Relaxed point defects in Cd2SnSiP4 (I-4)

Each is one defect in a periodic cell, named by the atoms that it adds and removes. Nearby atoms may have rearranged, and its site needn't be the most stable one. Unless it was free, the lattice is the bulk crystal's, which may come from another functional.

Ti in place of one Sn atom (Cd12P24Si6Sn5Ti, charge +2), relaxed in r2SCAN:
48
Lattice="2.905 -8.7151 -5.527 2.905 8.7151 -5.527 8.7151 -2.905 5.527" pbc="T T T"
Cd 5.815 -2.917 -8.352
Cd 5.812 2.881 -8.247
P 7.407 -1.309 -7.057
P 4.258 -4.479 -6.991
P 4.165 1.235 -7.048
Ti 5.839 0.033 -5.911
Cd 8.71 -3.009 -5.644
Sn 5.826 5.797 -5.509
Sn 5.729 -5.744 -5.407
P 10.282 -1.625 -4.171
P 12.9 -4.261 -4.103
P 4.523 4.173 -4.081
P 4.481 -7.404 -4.016
P 7.098 -4.149 -4.029
P 5.072 -0.868 -3.813
P 6.52 0.885 -3.781
Si 11.588 -2.913 -2.871
Si 5.821 -8.754 -2.822
Cd 8.695 -5.783 -2.776
Cd 8.793 -0.086 -2.775
Si 11.623 2.866 -2.761
Cd 8.69 5.803 -2.752
Si 5.961 -2.747 -2.694
Si 5.642 2.787 -2.698
Cd 2.851 0.038 -2.637
P 4.486 -4.08 -1.574
P 7.125 4.076 -1.588
P 10.304 -10.021 -1.494
P 7.148 -7.474 -1.505
P 10.256 -4.126 -1.495
P 1.333 -1.654 -1.47
P 10.267 1.577 -1.523
P 7.254 -1.566 -1.331
P 4.367 1.628 -1.296
Cd 6.096 -5.571 -0.302
Cd 11.358 -5.934 -0.211
Sn 8.73 -8.748 -0.019
Cd 11.607 -0.004 -0.03
Sn 8.692 2.869 -0.032
Sn 8.783 -2.884 0.111
Cd 5.834 0.034 0.059
P 10.021 -7.181 1.506
P 7.438 -4.481 1.518
P 4.224 -1.343 1.459
P 10.066 -1.293 1.537
P 7.433 1.354 1.52
Si 8.726 0.016 2.787
Cd 8.719 -2.914 5.51

Ti in place of one Sn atom (Cd12P24Si6Sn5Ti, charge -2, atomic moments summing to 1.4 μB), relaxed in r2SCAN:
48
Lattice="2.905 -8.7151 -5.527 2.905 8.7151 -5.527 8.7151 -2.905 5.527" pbc="T T T"
Cd 5.851 -2.833 -8.262
Si 8.729 -0.052 -8.318
Cd 5.763 2.819 -8.231
P 4.238 -4.497 -7.019
P 7.358 -1.187 -6.995
P 4.238 1.186 -6.959
Cd 8.624 -2.838 -5.563
Cd 2.95 2.868 -5.567
Sn 5.803 -5.805 -5.535
Cd 2.939 -2.876 -5.476
Ti 5.808 -0.008 -5.518
Sn 11.602 -0.005 -5.535
Cd 8.691 2.824 -5.47
Sn 5.817 5.775 -5.529
Cd 2.914 8.702 -5.513
P 4.609 -1.578 -4.072
P 10.277 -1.561 -4.065
P 7.006 1.557 -4.068
P 4.537 -7.392 -4.05
P 7.089 -4.237 -4.036
P 12.886 -4.217 -4.041
P 4.502 4.244 -4.029
Cd 8.721 -5.805 -2.775
Si 11.591 -2.856 -2.77
Cd 2.981 -0.041 -2.802
Cd 8.652 0.039 -2.812
Si 5.847 2.931 -2.761
Si 11.63 2.879 -2.763
Cd 8.72 5.797 -2.769
Si 5.759 -2.943 -2.745
P 10.299 -10.008 -1.483
P 7.147 -7.426 -1.507
P 10.293 -4.204 -1.482
P 1.345 -1.623 -1.481
P 7.145 -1.65 -1.486
P 4.49 1.648 -1.486
P 10.288 1.596 -1.48
P 4.477 -4.269 -1.448
P 7.117 4.25 -1.439
Sn 8.724 -2.911 0.001
Cd 5.831 0.006 -0.044
Sn 8.722 2.927 -0.021
P 4.235 -1.339 1.433
P 10.02 -7.163 1.487
P 7.434 -4.508 1.478
P 10.026 -1.336 1.492
P 7.439 1.327 1.463
Si 8.732 0.001 2.755

Ti in place of one Sn atom (Cd12P24Si6Sn5Ti, charge -1, atomic moments summing to 0.8 μB), relaxed in r2SCAN:
48
Lattice="2.905 -8.7151 -5.527 2.905 8.7151 -5.527 8.7151 -2.905 5.527" pbc="T T T"
Cd 5.831 -2.831 -8.242
Cd 5.782 2.84 -8.219
P 4.235 -4.498 -7.007
P 7.367 -1.172 -6.985
P 4.236 1.188 -6.955
Cd 8.633 -2.862 -5.55
Sn 5.8 -5.809 -5.533
Cd 2.929 -2.858 -5.489
Ti 5.803 -0.012 -5.536
Cd 8.696 2.819 -5.48
Cd 2.948 2.895 -5.545
P 4.632 -1.569 -4.081
P 10.293 -1.56 -4.081
P 6.975 1.548 -4.086
P 4.528 -7.386 -4.046
P 7.099 -4.251 -4.041
P 12.895 -4.218 -4.047
P 4.498 4.273 -4.027
Si 5.837 -8.736 -2.789
Cd 8.731 -5.812 -2.774
Si 11.592 -2.87 -2.777
Cd 2.975 -0.035 -2.809
Cd 8.66 0.035 -2.819
Si 5.815 2.931 -2.764
Si 5.788 -2.943 -2.749
P 10.307 -10.008 -1.486
P 7.164 -7.423 -1.495
P 10.285 -4.199 -1.488
P 1.351 -1.615 -1.492
P 7.152 -1.637 -1.492
P 4.48 1.635 -1.483
P 10.283 1.603 -1.493
P 7.12 4.235 -1.459
P 4.488 -4.245 -1.442
Sn 8.726 -8.714 -0.005
Sn 2.914 -2.917 -0.002
Sn 8.715 -2.912 -0.001
Cd 0.015 -0.011 0.005
Cd 5.833 0.006 -0.04
Sn 8.719 2.924 -0.015
P 4.234 -1.326 1.444
P 10.038 -7.153 1.495
P 7.423 -4.506 1.477
P 10.026 -1.339 1.479
P 7.441 1.327 1.462
Si 8.726 -5.824 2.76
Cd 5.817 -2.908 2.762
Si 8.735 -0.001 2.753

Ti in place of one Sn atom (Cd12P24Si6Sn5Ti, charge +1, atomic moments summing to 0.8 μB), loosely relaxed in r2SCAN:
48
Lattice="2.905 -8.7151 -5.527 2.905 8.7151 -5.527 8.7151 -2.905 5.527" pbc="T T T"
Cd 5.829 -2.904 -8.355
Cd 5.809 2.871 -8.245
P 7.426 -1.318 -7.106
P 4.133 1.274 -7.094
P 4.258 -4.47 -7
Ti 5.82 0.03 -5.947
Cd 8.686 -2.985 -5.668
Sn 5.823 5.778 -5.494
Cd 2.914 8.705 -5.526
Sn 5.729 -5.725 -5.402
P 10.263 -1.619 -4.185
P 12.883 -4.254 -4.097
P 4.525 4.149 -4.07
P 4.501 -7.4 -4.016
P 7.088 -4.127 -4.023
P 5.075 -0.865 -3.784
P 6.506 0.868 -3.766
Si 11.571 -2.89 -2.872
Si 5.839 -8.772 -2.831
Cd 8.684 -5.776 -2.79
Cd 8.773 -0.071 -2.787
Si 11.627 2.862 -2.75
Si 5.942 -2.731 -2.674
Si 5.664 2.76 -2.692
Cd 8.69 5.797 -2.75
Cd 2.879 0.029 -2.629
P 4.485 -4.097 -1.554
P 7.12 4.078 -1.576
P 10.305 -10.022 -1.486
P 7.167 -7.475 -1.519
P 10.243 -4.129 -1.512
P 1.337 -1.657 -1.458
P 10.267 1.571 -1.516
P 7.27 -1.575 -1.319
P 4.363 1.647 -1.278
Cd 6.066 -5.616 -0.276
Cd 11.386 -5.897 -0.209
Sn 8.733 -8.741 -0.011
Cd 5.845 0.036 0.038
Cd 11.609 -0.025 -0.03
Sn 8.696 2.877 -0.037
Sn 8.784 -2.9 0.114
P 4.249 -1.347 1.437
P 10.035 -7.161 1.498
P 7.435 -4.497 1.525
P 7.437 1.356 1.515
P 10.062 -1.307 1.552
Si 8.724 0.015 2.789

Al in place of one Si atom (AlCd24P48Si11Sn12, charge -1), relaxed in r2SCAN:
96
Lattice="-8.7151 -8.7151 -5.527 8.7151 -8.7151 -5.527 5.8101 -5.8101 11.0539" pbc="T T T"
P 1.604 -16.098 -9.573
Cd -0.003 -14.521 -8.271
P 1.576 -18.755 -7.041
P -4.248 -12.908 -7.037
P 1.573 -12.904 -6.997
Sn 0.038 -17.446 -5.539
Cd 2.903 -14.555 -5.545
Cd -2.904 -14.502 -5.545
Sn -0.036 -11.612 -5.538
Sn 5.795 -11.633 -5.522
Cd -2.904 -8.726 -5.534
Cd 2.896 -8.722 -5.507
Cd 8.71 -8.722 -5.523
P 1.337 -15.913 -4.097
P 4.506 -13.204 -4.05
P -1.337 -13.143 -4.098
P 7.089 -10.052 -4.051
P -4.529 -10.048 -4.062
P -1.289 -7.398 -4.051
P 4.525 -19.018 -4.046
P 1.281 -10.056 -4.049
P 4.525 -7.39 -4.047
Cd 2.906 -17.436 -2.787
Al 0 -14.527 -2.76
Si 5.798 -14.531 -2.759
Cd -2.907 -11.622 -2.787
Cd 8.709 -11.64 -2.787
Si -5.815 -8.726 -2.776
Si -0.003 -8.732 -2.758
Si 5.821 -8.709 -2.754
Cd -2.898 -5.815 -2.775
Cd 2.897 -5.831 -2.762
Cd 2.908 -11.62 -2.737
P 4.479 -21.625 -1.469
P 4.474 -15.816 -1.469
P 7.133 -13.234 -1.483
P -1.326 -10.025 -1.467
P 4.49 -10.001 -1.48
P -4.468 -7.438 -1.509
P 1.327 -7.441 -1.475
P 7.15 -7.432 -1.47
P -1.335 -4.211 -1.463
P -1.385 -15.867 -1.427
P 1.384 -13.185 -1.429
Cd 5.8 -17.429 -0.001
Sn 2.916 -14.486 0.011
Sn 8.718 -14.518 -0.002
Cd 0.024 -11.629 0.025
Cd 5.812 -11.615 0.008
Sn -2.908 -8.728 -0.008
Sn 2.91 -8.722 0.01
Cd -0.003 -5.832 0.004
Sn 2.903 -2.916 -0.01
P 4.193 -18.76 1.485
P 1.618 -16.095 1.459
P 7.428 -16.099 1.473
P -1.625 -12.965 1.475
P 4.215 -12.938 1.508
P 10.001 -12.944 1.486
P 1.617 -10.275 1.512
P 7.427 -10.283 1.476
P -1.627 -7.148 1.483
P 4.205 -7.14 1.472
P 1.617 -4.498 1.468
Cd -0.003 -14.537 2.746
Si 2.898 -17.414 2.753
Si 8.706 -17.434 2.768
Cd 5.832 -14.512 2.765
Cd 11.6 -14.519 2.789
Si -2.901 -11.634 2.761
Si 2.905 -11.621 2.781
Si 8.714 -11.605 2.77
Cd -0.009 -8.708 2.778
Cd 5.805 -8.718 2.79
Si 2.917 -5.812 2.764
P 4.238 -16.115 4.012
P 1.569 -12.923 4.048
P 10.03 -16.143 4.058
P 7.401 -12.906 4.061
P -1.582 -10.335 4.052
P 4.227 -10.333 4.062
P 10.042 -10.318 4.057
P 1.581 -7.098 4.052
P 4.24 -4.525 4.054
Sn -0.003 -11.627 5.526
Sn 5.809 -11.624 5.531
Sn 11.614 -11.612 5.529
Cd 2.904 -8.715 5.537
Cd 8.683 -8.72 5.546
Sn 5.795 -5.852 5.539
Cd 2.907 -2.912 5.521
P 7.083 -10.065 7.035
P 1.283 -10.048 7.008
P 4.487 -7.386 7.048
Si 5.793 -8.724 8.306
P 7.132 -7.428 9.575

Al in place of one Si atom (AlCd24P48Si11Sn12, charge +1), relaxed in r2SCAN:
96
Lattice="-8.7151 -8.7151 -5.527 8.7151 -8.7151 -5.527 5.8101 -5.8101 11.0539" pbc="T T T"
P 1.581 -16.08 -9.603
Cd -0.022 -14.504 -8.338
P 1.624 -12.901 -7.125
P 1.55 -18.693 -7.02
P -4.247 -12.904 -6.997
Cd 2.948 -14.49 -5.61
Sn 0.077 -11.657 -5.612
Sn 5.775 -11.628 -5.559
P 0.802 -15.321 -4.429
P -0.803 -13.741 -4.429
P 4.536 -19.046 -4.111
P 4.49 -13.19 -4.064
P 1.291 -10.09 -4.055
P 7.062 -10.053 -4.091
P -4.568 -9.995 -4.099
P -1.291 -7.4 -4.052
P 4.46 -7.382 -4.084
Si 5.797 -14.507 -2.792
Cd 8.687 -11.595 -2.791
Si -5.852 -8.686 -2.79
Si -0.006 -8.748 -2.79
Si 5.761 -8.726 -2.829
Cd -2.911 -5.809 -2.792
Cd 2.919 -11.619 -2.74
Cd 2.892 -5.845 -2.723
Cd 3.136 -17.592 -2.571
Cd -3.162 -11.43 -2.553
Al -0.007 -14.529 -2.366
P 7.072 -7.419 -1.597
P 4.453 -21.6 -1.473
P 4.449 -15.746 -1.471
P 7.117 -13.212 -1.507
P -1.313 -10.051 -1.476
P 4.474 -9.997 -1.489
P 1.304 -7.472 -1.471
P -4.484 -7.434 -1.506
P -1.354 -4.221 -1.47
P -1.452 -15.936 -1.306
P 1.427 -13.115 -1.304
Sn 8.62 -8.676 -0.1
Cd 5.751 -5.852 -0.056
Cd 5.793 -17.406 -0.018
Sn 8.704 -14.486 -0.031
Cd 5.8 -11.606 -0.004
Sn -2.899 -8.704 -0.018
Sn 2.9 -8.731 0.005
Cd -0.003 -5.821 -0.011
Sn 2.873 -2.91 -0.009
Sn 2.927 -14.475 0.101
Cd 0.008 -11.586 0.117
P 7.421 -16.072 1.434
P 4.176 -18.741 1.457
P 1.62 -16.096 1.51
P -1.627 -12.966 1.506
P 4.255 -12.929 1.548
P 9.993 -12.924 1.468
P 1.631 -10.252 1.547
P 7.407 -10.239 1.456
P -1.619 -7.139 1.478
P 4.189 -7.143 1.476
P 1.592 -4.476 1.477
Si 8.738 -17.401 2.69
Si 8.707 -11.571 2.729
Si 2.891 -5.809 2.741
Si 2.905 -17.431 2.774
Cd -0.011 -14.537 2.78
Cd 5.846 -14.532 2.798
Cd 11.577 -14.493 2.795
Si -2.91 -11.63 2.767
Si 2.913 -11.618 2.796
Cd -0.011 -8.696 2.796
Cd 5.775 -8.723 2.781
P 10.018 -16.129 4.03
P 1.568 -12.919 4.048
P 7.408 -12.868 4.037
P -1.597 -10.324 4.045
P 10.011 -10.261 4.037
P 1.575 -7.077 4.05
P 4.248 -16.162 4.059
P 4.236 -10.336 4.074
P 4.248 -4.573 4.057
Cd 2.924 -14.52 5.508
Cd 8.673 -14.538 5.502
Cd 14.495 -14.521 5.514
Sn -0.006 -11.615 5.51
Sn 5.819 -11.624 5.537
Sn 11.582 -11.602 5.525
Cd 2.909 -8.701 5.507
Cd 2.869 -2.914 5.485
Cd 8.686 -8.749 5.645
Sn 5.766 -5.859 5.627
P 1.304 -10.041 6.963
P 7.072 -10.09 7.078
P 4.443 -7.398 7.079
Si 5.776 -8.729 8.316
P 7.112 -7.428 9.578

Al in place of one Si atom (AlCd24P48Si11Sn12, atomic moments summing to 0.5 μB), relaxed in r2SCAN:
96
Lattice="-8.7151 -8.7151 -5.527 8.7151 -8.7151 -5.527 5.8101 -5.8101 11.0539" pbc="T T T"
P 1.602 -16.105 -9.568
Cd -0.002 -14.526 -8.274
P 1.575 -18.761 -7.035
P -4.25 -12.91 -7.028
P 1.572 -12.913 -6.995
Sn 0.04 -17.455 -5.535
Cd 2.91 -14.557 -5.542
Sn -0.033 -11.612 -5.539
Sn 5.794 -11.63 -5.52
Cd -2.911 -8.73 -5.528
Cd 2.894 -8.724 -5.505
Cd 8.708 -8.725 -5.521
P 1.34 -15.916 -4.093
P -1.349 -13.14 -4.099
P -4.53 -10.047 -4.054
P 4.525 -19.027 -4.043
P 4.507 -13.207 -4.046
P 1.283 -10.057 -4.046
P 7.091 -10.054 -4.048
P -1.296 -7.398 -4.05
P 4.524 -7.387 -4.044
Cd 2.913 -17.442 -2.79
Al -0.001 -14.534 -2.759
Si 5.804 -14.532 -2.756
Cd -2.908 -11.622 -2.782
Cd 8.706 -11.643 -2.782
Si -5.819 -8.728 -2.766
Si -0.01 -8.735 -2.761
Si 5.821 -8.712 -2.757
Cd -2.901 -5.812 -2.769
Cd 2.896 -5.837 -2.759
Cd 2.906 -11.628 -2.738
P 4.477 -21.631 -1.466
P 4.475 -15.821 -1.472
P 7.133 -13.233 -1.476
P -1.329 -10.023 -1.462
P 4.491 -10.006 -1.483
P -4.468 -7.44 -1.504
P 1.323 -7.445 -1.474
P 7.149 -7.432 -1.467
P -1.337 -4.214 -1.458
P -1.39 -15.87 -1.417
P 1.374 -13.179 -1.422
Sn 2.903 -20.331 0.001
Cd 5.805 -17.434 0.001
Sn 2.92 -14.491 0.003
Sn 8.714 -14.519 0.003
Cd 0.012 -11.623 0.033
Cd 5.809 -11.617 0.007
Sn -2.912 -8.726 0.001
Sn 2.909 -8.734 0.005
Cd -0.005 -5.832 0.007
Cd 5.802 -5.804 -0.014
Sn 2.898 -2.917 0.001
P 4.194 -18.76 1.484
P 1.612 -16.093 1.456
P 7.426 -16.104 1.477
P -1.624 -12.965 1.485
P 4.216 -12.941 1.508
P 9.998 -12.945 1.489
P 1.613 -10.275 1.515
P 7.421 -10.284 1.481
P -1.622 -7.151 1.486
P 4.204 -7.147 1.481
P 1.614 -4.502 1.472
Si 2.897 -17.421 2.751
Si 8.709 -17.435 2.774
Cd -0.001 -14.539 2.753
Cd 5.83 -14.521 2.765
Cd 11.594 -14.519 2.793
Si -2.903 -11.636 2.773
Si 2.898 -11.629 2.779
Si 8.71 -11.61 2.77
Cd -0.012 -8.709 2.788
Cd 5.803 -8.728 2.797
Si 2.913 -5.814 2.772
P 4.229 -16.115 4.016
P 10.029 -16.141 4.064
P 1.565 -12.924 4.056
P 7.399 -12.913 4.061
P -1.582 -10.338 4.057
P 4.22 -10.339 4.062
P 10.04 -10.316 4.053
P 1.578 -7.101 4.059
P 4.242 -4.525 4.056
Sn -0.007 -11.626 5.536
Sn 5.806 -11.634 5.527
Cd 2.901 -8.717 5.538
Cd 2.904 -2.916 5.525
Cd 8.686 -8.737 5.55
Sn 5.787 -5.85 5.55
P 7.079 -10.068 7.037
P 1.284 -10.05 7.012
P 4.481 -7.389 7.052
Si 5.79 -8.723 8.312
P 7.134 -7.427 9.576

Rh in place of one Sn atom (Cd12P24RhSi6Sn5, charge -1, atomic moments summing to 1.3 μB), relaxed in r2SCAN:
48
Lattice="2.905 -8.7151 -5.527 2.905 8.7151 -5.527 8.7151 -2.905 5.527" pbc="T T T"
Cd 5.842 -2.873 -8.271
Si 8.673 0.001 -8.286
Cd 5.788 2.851 -8.251
P 4.233 -4.495 -7.007
P 7.226 -1.118 -6.954
P 4.404 1.103 -6.932
Cd 8.632 -2.807 -5.57
Cd 2.998 2.809 -5.567
Sn 5.821 -5.785 -5.543
Cd 2.947 -2.873 -5.458
Rh 5.819 -0.011 -5.514
Cd 8.665 2.856 -5.491
Sn 5.805 5.789 -5.528
P 4.527 -7.361 -4.07
P 12.918 -4.254 -4.069
P 4.62 -1.476 -4.137
P 6.99 1.477 -4.149
P 7.096 -4.199 -4.047
P 10.341 -1.578 -4.035
P 4.519 4.215 -4.036
Cd 8.707 -5.788 -2.765
Si 5.771 -2.866 -2.779
Cd 2.953 -0.03 -2.788
Cd 8.665 0.013 -2.809
Si 5.84 2.862 -2.784
Si 11.616 2.876 -2.763
Cd 8.718 5.797 -2.762
Si 11.661 -2.92 -2.75
P 10.294 -10.003 -1.489
P 7.132 -7.416 -1.488
P 4.475 -4.204 -1.486
P 10.304 -4.21 -1.471
P 1.331 -1.623 -1.487
P 7.139 -1.62 -1.469
P 4.486 1.613 -1.474
P 10.295 1.561 -1.481
P 7.111 4.215 -1.47
Sn 8.706 -8.713 -0.007
Sn 8.722 -2.914 0.001
Cd 0.008 0.002 -0.001
Cd 5.8 -0.014 0.015
Sn 8.71 2.897 -0.015
P 10.018 -7.16 1.495
P 7.419 -4.508 1.474
P 4.174 -1.342 1.5
P 10.023 -1.335 1.481
P 7.419 1.331 1.482
Si 8.728 0.006 2.757

Rh in place of one Sn atom (Cd12P24RhSi6Sn5, charge +1), relaxed in r2SCAN:
48
Lattice="2.905 -8.7151 -5.527 2.905 8.7151 -5.527 8.7151 -2.905 5.527" pbc="T T T"
Cd 5.796 -2.896 -8.253
Si 8.662 0.023 -8.255
Cd 5.809 2.892 -8.252
P 4.224 -4.507 -6.98
P 7.264 -1.174 -6.871
P 4.372 1.152 -6.886
Cd 2.924 2.887 -5.553
Sn 5.796 -5.805 -5.515
Cd 2.917 -2.865 -5.491
Cd 8.712 -2.895 -5.53
Rh 5.804 -0.015 -5.534
Cd 8.673 2.872 -5.538
P 4.666 -1.441 -4.168
P 6.929 1.443 -4.196
P 12.936 -4.254 -4.075
P 4.486 -7.375 -4.038
P 7.111 -4.223 -4.043
P 10.369 -1.582 -4.03
P 4.492 4.245 -4.049
Cd 8.715 -5.805 -2.755
Si 5.844 -2.863 -2.769
Cd 2.915 0.006 -2.793
Cd 8.681 -0.017 -2.812
Si 5.755 2.868 -2.781
Si 11.61 2.891 -2.783
Si 11.671 -2.944 -2.745
P 10.29 -10.014 -1.499
P 7.132 -7.422 -1.466
P 4.468 -4.151 -1.501
P 10.296 -4.194 -1.468
P 1.331 -1.61 -1.515
P 7.139 -1.58 -1.454
P 4.458 1.591 -1.463
P 10.266 1.585 -1.523
P 7.12 4.171 -1.523
Sn 8.733 -8.72 -0.007
Sn 2.887 -2.889 -0.003
Sn 8.712 -2.901 0.003
Cd 5.773 -0.011 0.049
Sn 8.697 2.89 -0.005
P 10.031 -7.153 1.5
P 7.401 -4.502 1.454
P 4.139 -1.334 1.533
P 10.013 -1.321 1.471
P 7.411 1.33 1.49
Cd 5.807 -2.911 2.757
Si 8.716 0.009 2.765
Cd 8.723 -2.901 5.505

Rh in place of one Sn atom (Cd12P24RhSi6Sn5, charge +3), relaxed in r2SCAN:
48
Lattice="2.905 -8.7151 -5.527 2.905 8.7151 -5.527 8.7151 -2.905 5.527" pbc="T T T"
Cd 5.805 -2.909 -8.255
Cd 5.817 2.914 -8.252
Si 8.668 0.035 -8.228
P 4.226 -4.519 -6.978
P 7.264 -1.179 -6.863
P 4.378 1.144 -6.913
Cd 2.924 2.898 -5.557
Cd 8.671 2.878 -5.557
Sn 5.797 -5.822 -5.511
Cd 2.922 -2.862 -5.517
Cd 8.736 -2.919 -5.522
Rh 5.803 -0.014 -5.543
P 4.714 -1.451 -4.178
P 6.906 1.432 -4.199
P 12.944 -4.266 -4.061
P 7.11 -4.225 -4.052
P 10.389 -1.576 -4.055
P 4.498 4.234 -4.058
P 4.477 -7.384 -4.014
Cd 8.728 -5.815 -2.763
Si 11.664 -2.954 -2.757
Si 5.861 -2.877 -2.752
Cd 2.912 -0.003 -2.794
Cd 8.703 -0.031 -2.828
Si 5.746 2.86 -2.78
Cd 8.71 5.808 -2.749
P 10.311 -10.008 -1.509
P 7.148 -7.406 -1.463
P 10.292 -4.197 -1.479
P 4.474 -4.136 -1.491
P 1.328 -1.6 -1.516
P 7.146 -1.575 -1.466
P 4.481 1.567 -1.454
P 10.276 1.581 -1.549
P 7.115 4.148 -1.528
Sn 8.763 -8.704 -0.019
Sn 2.885 -2.873 0.007
Sn 8.71 -2.906 -0.005
Sn 8.708 2.872 -0.017
Cd 5.787 -0.03 0.062
P 10.053 -7.136 1.502
P 7.388 -4.498 1.477
P 10.025 -1.33 1.463
P 7.424 1.323 1.489
P 4.134 -1.325 1.561
Si 8.718 -5.819 2.746
Si 8.732 0.005 2.75
Cd 8.721 -2.906 5.512

Rh in place of one Sn atom (Cd12P24RhSi6Sn5, charge -3, atomic moments summing to 1.3 μB), loosely relaxed in r2SCAN:
48
Lattice="2.905 -8.7151 -5.527 2.905 8.7151 -5.527 8.7151 -2.905 5.527" pbc="T T T"
Cd 5.811 -0.008 -11.04
Cd 5.869 -2.881 -8.309
Si 8.639 -0.089 -8.269
Cd 5.733 2.801 -8.224
P 4.236 -4.496 -7.013
P 7.181 -1.164 -6.979
P 4.345 1.084 -6.921
Cd 8.595 -2.77 -5.622
Cd 3 2.773 -5.587
Sn 5.814 -5.798 -5.53
Sn 11.575 0.017 -5.527
Rh 5.876 0.09 -5.524
Cd 8.614 2.813 -5.471
Sn 5.812 5.76 -5.538
Cd 3.005 -2.833 -5.435
P 4.708 -1.43 -4.189
P 4.529 -7.383 -4.05
P 7.1 -4.205 -4.054
P 10.274 -1.561 -4.063
P 4.536 4.181 -4.05
P 12.888 -4.228 -4.042
P 7.009 1.472 -4.043
Cd 8.694 -5.79 -2.754
Si 5.744 -2.863 -2.818
Si 11.627 -2.847 -2.757
Cd 3.03 -0.063 -2.817
Cd 8.679 0.048 -2.772
Si 5.896 2.882 -2.772
Si 11.623 2.883 -2.758
Cd 8.716 5.793 -2.765
P 10.281 -9.995 -1.476
P 7.101 -7.436 -1.508
P 4.469 -4.229 -1.51
P 10.308 -4.208 -1.477
P 1.347 -1.611 -1.493
P 7.137 -1.643 -1.476
P 4.498 1.641 -1.476
P 10.327 1.589 -1.437
P 7.119 4.244 -1.429
Sn 8.721 -2.923 0.002
Cd 5.81 -0.01 -0.011
Sn 8.72 2.921 -0.012
P 10.017 -7.143 1.48
P 7.414 -4.521 1.473
P 4.189 -1.353 1.466
P 10.024 -1.348 1.504
P 7.426 1.329 1.482
Si 8.73 -0.002 2.764

Rh in place of one Sn atom (Cd12P24RhSi6Sn5, charge -2, atomic moments summing to 2 μB), relaxed in r2SCAN:
48
Lattice="2.905 -8.7151 -5.527 2.905 8.7151 -5.527 8.7151 -2.905 5.527" pbc="T T T"
Cd 5.817 -0.004 -11.039
Si 8.684 -0.054 -8.272
Cd 5.861 -2.843 -8.246
Cd 5.761 2.828 -8.23
P 4.236 -4.5 -7.005
P 7.293 -1.165 -6.925
P 4.328 1.158 -6.905
Cd 8.661 -2.839 -5.585
Cd 2.959 2.842 -5.576
Sn 5.815 -5.805 -5.531
Cd 2.966 -2.854 -5.453
Rh 5.811 -0.01 -5.533
Sn 11.599 0.005 -5.526
Cd 8.642 2.831 -5.475
Sn 5.808 5.781 -5.538
P 4.66 -1.487 -4.139
P 6.959 1.466 -4.144
P 4.533 -7.384 -4.043
P 7.106 -4.223 -4.049
P 12.901 -4.227 -4.037
P 10.306 -1.57 -4.047
P 4.508 4.231 -4.039
Cd 8.714 -5.795 -2.755
Si 5.769 -2.891 -2.792
Cd 2.989 -0.047 -2.813
Cd 8.645 0.042 -2.824
Si 5.845 2.873 -2.805
Si 11.62 2.886 -2.766
Cd 8.717 5.797 -2.77
Si 11.643 -2.857 -2.733
P 10.29 -10.003 -1.479
P 7.129 -7.425 -1.492
P 4.473 -4.227 -1.487
P 10.305 -4.198 -1.472
P 1.337 -1.612 -1.492
P 7.143 -1.632 -1.485
P 4.487 1.624 -1.485
P 10.287 1.592 -1.486
P 7.125 4.201 -1.478
Sn 8.719 -2.911 -0.001
Cd 5.815 -0.007 -0.015
Sn 8.72 2.917 -0.01
P 10.02 -7.15 1.487
P 7.419 -4.509 1.467
P 4.199 -1.343 1.465
P 10.021 -1.338 1.491
P 7.429 1.33 1.477
Si 8.728 0.001 2.763

Rh in place of one Sn atom (Cd12P24RhSi6Sn5, atomic moments summing to 0.6 μB), relaxed in r2SCAN:
48
Lattice="2.905 -8.7151 -5.527 2.905 8.7151 -5.527 8.7151 -2.905 5.527" pbc="T T T"
Cd 5.804 -2.918 -8.293
Si 8.623 -0.004 -8.256
Cd 5.787 2.867 -8.242
P 4.224 -4.51 -6.993
P 7.187 -1.199 -6.929
P 4.369 1.094 -6.913
Cd 2.963 2.834 -5.562
Sn 5.8 -5.794 -5.516
Cd 2.957 -2.856 -5.478
Cd 8.657 -2.836 -5.549
Rh 5.84 0.041 -5.521
Cd 8.645 2.86 -5.521
Sn 5.789 5.813 -5.532
P 4.675 -1.425 -4.184
P 4.488 -7.37 -4.05
P 12.924 -4.263 -4.085
P 6.955 1.479 -4.103
P 4.513 4.216 -4.054
P 7.108 -4.211 -4.037
P 10.349 -1.574 -4.038
Cd 8.701 -5.808 -2.751
Si 11.658 -2.941 -2.772
Si 5.826 -2.842 -2.783
Cd 2.961 0.001 -2.796
Cd 8.687 0.003 -2.794
Si 5.806 2.89 -2.751
Si 11.617 2.888 -2.776
P 10.282 -10.008 -1.498
P 7.104 -7.429 -1.478
P 4.466 -4.151 -1.512
P 10.301 -4.206 -1.474
P 1.339 -1.604 -1.517
P 4.477 1.615 -1.451
P 10.294 1.577 -1.492
P 7.118 4.222 -1.474
P 7.144 -1.59 -1.447
Sn 8.713 -8.71 -0.011
Sn 8.72 -2.913 0.004
Cd 5.775 -0.014 0.05
Sn 8.697 2.892 -0.015
P 10.033 -7.151 1.493
P 7.403 -4.513 1.457
P 4.13 -1.338 1.529
P 10.017 -1.332 1.481
P 7.414 1.329 1.489
Cd 5.807 -2.912 2.755
Si 8.718 0.002 2.762
Cd 8.716 -2.904 5.505
